Relaxed structures: SrCaPI

Hydrostatic pressure was applied to SrCaPI. The atoms and the lattice relaxed at each pressure.

SrCaPI (Pmm2), at 1.5 GPa, relaxed in PBEsol:
{"group": "Pmm2", "cell": {"a": 4.574, "b": 4.651, "c": 7.328}, "sites": [["Ca", "1d", 0.5, 0.5, 0.8824], ["I", "1c", 0.5, 0, 0.1688], ["P", "1b", 0, 0.5, 0.699], ["Sr", "1a", 0, 0, 0.486]]}

SrCaPI (Pmm2), at 3 GPa, relaxed in PBEsol:
{"group": "Pmm2", "cell": {"a": 4.478, "b": 4.53, "c": 7.324}, "sites": [["Ca", "1d", 0.5, 0.5, 0.8845], ["I", "1c", 0.5, 0, 0.1691], ["P", "1b", 0, 0.5, 0.6993], ["Sr", "1a", 0, 0, 0.4833]]}

SrCaPI (Pmm2), at 4.5 GPa, relaxed in PBEsol:
{"group": "Pmm2", "cell": {"a": 4.381, "b": 4.412, "c": 7.367}, "sites": [["Ca", "1d", 0.5, 0.5, 0.8862], ["I", "1c", 0.5, 0, 0.1696], ["P", "1b", 0, 0.5, 0.6994], ["Sr", "1a", 0, 0, 0.481]]}
